Relaxed surfaces of ZnSc2S4 (Fd-3m)

Miller indices refer to the conventional cell with roughly a = 10.5 Å. A slab's termination, or an adsorbate's site, needn't be the most stable one. Unless it was free, the lattice is the bulk crystal's, which may come from another functional.

A (100) slab (32 S, 16 Sc and 8 Zn atoms), relaxed in r2SCAN with the first 26 atoms held:
56
Lattice="7.4182 0 0 0 14.8364 0 0 0 25.3909" pbc="T T F"
S 3.709 0.067 11.337
S 3.709 3.642 11.337
S 3.709 7.485 11.337
S 3.709 11.06 11.337
S 0 0.067 11.432
Sc 1.855 1.855 11.384
Sc 5.564 1.855 11.384
S 0 3.642 11.432
S 0 7.485 11.432
Sc 1.855 9.273 11.384
Sc 5.564 9.273 11.384
S 0 11.06 11.432
Zn 3.709 5.564 12.695
Zn 3.709 12.982 12.695
Sc 0 0 14.007
S 1.787 1.855 13.959
S 5.631 1.855 13.959
Sc 0 3.709 14.007
Sc 0 7.418 14.007
S 1.787 9.273 13.959
S 5.631 9.273 13.959
Sc 0 11.127 14.007
S 1.787 5.564 14.054
S 5.631 5.564 14.054
S 1.787 12.982 14.054
S 5.631 12.982 14.054
S 1.928 5.616 8.55
S 5.491 5.616 8.55
S 1.928 12.93 8.55
S 5.491 12.93 8.55
Zn 0 1.855 8.732
S 2.138 1.855 8.69
S 5.28 1.855 8.69
S 1.969 9.273 8.83
S 5.449 9.273 8.83
Sc 3.709 4.026 8.9
Sc 3.709 7.498 8.883
Sc 3.709 11.048 8.883
Sc 3.709 14.519 8.9
Zn 0 5.765 9.838
Zn 0 12.781 9.838
Zn 3.709 9.273 15.422
Zn 3.709 1.855 15.557
Sc 1.982 5.685 16.497
Sc 5.436 5.685 16.497
Sc 1.982 12.86 16.497
Sc 5.436 12.86 16.497
S 0 7.211 16.562
S 0 11.335 16.562
S 0 3.967 16.708
S 0 14.578 16.708
Zn 0 1.855 16.793
S 3.709 3.833 16.789
S 3.709 7.399 16.842
S 3.709 11.147 16.842
S 3.709 14.712 16.789

A (111) slab (32 S, 16 Sc and 8 Zn atoms), relaxed in r2SCAN:
56
Lattice="7.4182 0 0 0 12.8487 0 0 0 27.0139" pbc="T T F"
Sc 5.564 3.144 7.86
S 1.855 7.649 8.804
S 3.76 4.202 8.936
S 7.367 4.202 8.936
S 0.147 10.683 8.855
S 3.562 10.683 8.855
S 5.564 1.104 8.986
S 1.855 1.13 9.145
Zn 1.855 5.505 9.05
S 5.564 7.445 9.061
Zn 5.564 11.501 9.109
Sc 0.005 8.602 10.3
Sc 3.704 8.602 10.3
Sc 1.855 11.756 10.369
Sc 5.564 5.479 10.542
Sc 0.073 2.056 10.601
Sc 3.636 2.056 10.601
S 1.855 9.623 11.823
S 5.564 3.226 11.876
S 3.741 6.482 11.938
S 7.386 6.482 11.938
S 5.564 9.596 11.904
S 1.855 3.155 12.024
S 0.056 12.844 12.013
S 3.653 12.844 12.013
Zn 1.855 5.391 12.829
Zn 5.564 11.734 12.884
Sc 5.564 7.593 13.434
Sc 1.855 0.973 13.58
Zn 1.855 9.68 14.13
Zn 5.564 3.175 14.184
S 5.564 5.411 14.99
S 3.765 8.571 15.001
S 7.362 8.571 15.001
S 0.032 2.084 15.076
S 3.677 2.084 15.076
S 1.855 5.34 15.138
S 1.855 11.819 15.109
S 5.564 11.791 15.191
Sc 3.783 6.509 16.413
Sc 7.345 6.509 16.413
Sc 1.855 3.087 16.472
Sc 5.564 9.659 16.645
Sc 3.714 12.812 16.714
Sc 7.413 12.812 16.714
S 5.564 7.436 17.869
Zn 1.855 9.914 17.905
S 1.855 1.121 17.953
Zn 5.564 3.061 17.964
S 1.855 7.462 18.028
S 0.051 4.363 18.078
S 3.658 4.363 18.078
S 5.564 0.917 18.21
S 3.856 10.731 18.159
S 7.271 10.731 18.159
Sc 1.855 5.422 19.154

A (100) slab (16 S, 8 Sc and 4 Zn atoms), relaxed in r2SCAN with the first 14 atoms held:
28
Lattice="7.4182 0 0 0 7.4182 0 0 0 24.127" pbc="T T F"
S 1.855 1.922 10.073
Sc 0 3.709 10.12
Sc 3.709 3.709 10.12
S 1.855 5.497 10.073
S 5.564 1.922 10.168
S 5.564 5.497 10.168
Zn 1.855 0 11.432
Sc 5.564 1.855 12.743
S 3.776 3.709 12.695
S 7.351 3.709 12.695
Sc 5.564 5.564 12.743
S 3.776 0 12.79
S 7.351 0 12.79
Zn 1.855 3.709 14.054
S 0.134 0 7.331
S 3.575 0 7.331
Sc 1.855 1.84 7.603
S 0.128 3.709 7.644
S 3.582 3.709 7.644
Sc 1.855 5.578 7.603
Zn 5.564 0 8.442
Sc 0.194 0 15.193
Sc 3.516 0 15.193
Zn 5.564 3.709 15.163
S 5.564 1.589 15.519
S 1.855 1.806 15.519
S 1.855 5.612 15.519
S 5.564 5.829 15.519

A (311) slab (32 S, 16 Sc and 8 Zn atoms), relaxed in r2SCAN with the first 19 atoms held:
56
Lattice="7.4182 0 0 -3.7091 12.3017 0 0 0 27.5525" pbc="T T F"
Zn 5.564 0.559 11.842
S -1.855 10.584 12.166
S 0.067 4.453 12.281
S 3.642 4.453 12.281
S 1.855 10.543 12.252
Sc 1.855 6.151 13.028
S 1.855 1.758 13.805
S 0.067 7.849 13.776
S 3.642 7.849 13.776
S 5.564 1.718 13.891
Zn -1.855 11.743 14.215
Sc 0 3.355 14.61
Sc 3.709 3.355 14.61
Sc 1.855 9.506 14.61
Zn -1.855 7.269 15.005
S 1.855 4.992 15.329
S 5.564 4.952 15.415
S 0.067 11.163 15.444
S 3.642 11.163 15.444
S 3.781 6.865 7.227
S 5.566 0.753 7.35
S 1.856 0.734 7.644
Sc -0.047 2.175 8.449
Sc 3.771 2.166 8.449
Sc -2.235 8.313 8.428
Zn 1.692 11.1 8.409
S 5.579 3.877 8.904
Zn 2.625 6.044 8.924
S 1.897 3.858 9.043
S -0.186 9.899 8.955
S 3.663 10.105 9.139
Sc -1.86 11.75 9.791
S -1.897 7.305 10.637
S 0.081 1.108 10.668
S 3.638 1.076 10.662
S 1.859 7.319 10.72
Zn 5.578 4.872 10.972
Sc 1.86 2.83 11.495
Sc -0.02 8.93 11.461
Sc 3.691 8.959 11.544
Sc 5.509 0.512 16.285
S -0.111 2.268 16.924
S 3.786 2.313 16.973
S -1.829 8.472 16.975
S 1.943 8.461 16.991
Zn 2.026 6.142 17.521
Zn 1.834 1.255 17.579
Sc 5.585 4.057 17.732
Sc 3.757 10.208 17.704
Sc 0.023 10.047 18.013
S 1.919 11.663 18.476
S 0.112 5.329 18.614
S -1.865 11.655 18.676
S 3.944 5.598 18.765
Sc -1.472 7.12 19.027
S -0.389 8.89 20.107

A (310) slab (56 S, 28 Sc and 14 Zn atoms), relaxed in r2SCAN with the first 42 atoms held:
98
Lattice="10.4909 0 0 0 16.5876 0 0 0 25.772" pbc="T T F"
S 2.575 4.916 10.828
Sc 0 4.976 10.798
S 7.916 5.036 10.768
S 2.67 13.21 10.828
Sc 5.245 13.27 10.798
S 7.821 13.33 10.768
Zn 6.557 3.318 11.627
S 10.443 7.434 11.567
Sc 7.868 7.464 11.627
Zn 9.18 11.611 11.627
S 5.293 15.728 11.567
Sc 7.868 15.758 11.627
S 5.293 7.494 11.687
S 10.443 15.788 11.687
S 2.575 1.719 12.426
S 2.67 10.013 12.426
S 7.916 1.599 12.486
Sc 0 1.659 12.456
S 7.821 9.893 12.486
Sc 5.245 9.953 12.456
S 0.047 4.117 13.226
S 5.198 12.411 13.226
Zn 3.934 0 13.286
Sc 2.623 4.147 13.286
S 5.198 4.177 13.346
Zn 1.311 8.294 13.286
Sc 2.623 12.441 13.286
S 0.047 12.471 13.346
S 2.67 6.575 14.145
Sc 5.245 6.635 14.115
S 7.821 6.695 14.085
Sc 0 14.929 14.115
S 2.575 14.869 14.145
S 7.916 14.989 14.085
Sc 7.868 0.829 14.944
S 10.443 0.799 14.884
Zn 9.18 4.976 14.944
S 5.293 9.093 14.884
Sc 7.868 9.123 14.944
Zn 6.557 13.27 14.944
S 5.293 0.859 15.004
S 10.443 9.153 15.004
S 7.676 3.498 7.281
S 8.061 11.792 7.281
S 2.983 3.139 7.402
S 2.263 11.433 7.402
Sc 5.209 3.728 7.847
Sc 0.036 12.022 7.847
S 5.394 6.096 8.218
S 10.343 14.39 8.218
Sc 7.884 5.786 8.404
S 10.371 5.867 8.418
Sc 7.852 14.08 8.404
S 5.365 14.161 8.418
Zn 8.635 2.077 8.728
Zn 7.102 10.371 8.728
S 2.671 0.05 9.049
S 2.575 8.343 9.049
S 7.708 0.007 9.118
S 8.029 8.301 9.118
Sc 0.151 8.181 9.243
Sc 5.094 16.475 9.243
Sc 2.604 2.468 9.685
Sc 2.642 10.762 9.685
Zn 3.875 6.672 9.888
Zn 1.37 14.966 9.888
S 5.208 2.427 9.969
S 10.476 2.517 10.03
S 0.038 10.721 9.969
S 5.261 10.811 10.03
S 7.857 3.251 15.838
S 7.879 11.545 15.838
Sc 5.254 3.334 15.895
S 2.697 3.407 15.883
Sc 10.483 11.628 15.895
S 2.549 11.701 15.883
Sc 2.444 5.907 16.488
Sc 2.801 14.201 16.488
Zn 1.497 1.626 16.715
S 5.065 5.849 16.659
Zn 3.749 9.92 16.715
S 0.181 14.143 16.659
S 10.473 5.782 16.772
S 5.263 14.076 16.772
S 7.992 8.139 17.337
Sc 0.047 8.266 17.279
S 7.745 16.432 17.337
Sc 5.199 16.56 17.279
Zn 5.672 7.926 17.414
Zn 10.064 16.22 17.414
S 2.47 8.134 17.603
S 2.776 16.428 17.603
Sc 8.029 2.174 18.019
Sc 7.707 10.468 18.019
S 5.585 2.33 18.27
S 10.151 10.624 18.27
S 10.452 1.621 18.494
S 5.284 9.915 18.494

A (100) slab (32 S, 16 Sc and 8 Zn atoms), relaxed in r2SCAN:
56
Lattice="7.4182 0 0 0 14.8364 0 0 0 25.4859" pbc="T T F"
S 0 3.826 7.336
S 0 7.301 7.336
S 3.709 3.852 7.591
S 3.709 7.275 7.591
Sc 1.846 5.564 7.729
Sc 5.572 5.564 7.729
Zn 0 2.499 9.108
Zn 0 8.628 9.108
S 1.957 12.982 9.913
S 5.461 12.982 9.913
Sc 3.709 3.662 10.048
Sc 3.709 7.465 10.048
S 1.936 1.783 10.149
S 5.482 1.783 10.149
S 1.936 9.344 10.149
S 5.482 9.344 10.149
S 1.922 5.564 10.211
S 5.496 5.564 10.211
Sc 3.709 11.266 10.304
Sc 3.709 14.698 10.304
Zn 0 12.982 11.193
Zn 0 5.564 11.547
S 0 0.037 12.717
Sc 1.855 1.852 12.743
Sc 5.564 1.852 12.743
S 3.709 3.603 12.684
S 3.709 7.524 12.684
Sc 1.855 9.276 12.743
Sc 5.564 9.276 12.743
S 0 11.09 12.717
S 3.709 0.037 12.769
S 0 3.603 12.802
S 0 7.524 12.802
S 3.709 11.09 12.769
Zn 3.709 5.564 13.939
Zn 3.709 12.982 14.293
Sc 0 11.266 15.181
Sc 0 14.698 15.181
S 1.773 1.783 15.337
S 5.645 1.783 15.337
S 1.787 5.564 15.275
S 5.631 5.564 15.275
S 1.773 9.344 15.337
S 5.645 9.344 15.337
Sc 0 3.662 15.438
Sc 0 7.465 15.438
S 1.752 12.982 15.573
S 5.666 12.982 15.573
Zn 3.709 2.499 16.378
Zn 3.709 8.628 16.378
Sc 1.863 5.564 17.757
Sc 5.555 5.564 17.757
S 0 3.852 17.895
S 0 7.275 17.895
S 3.709 3.826 18.149
S 3.709 7.301 18.149
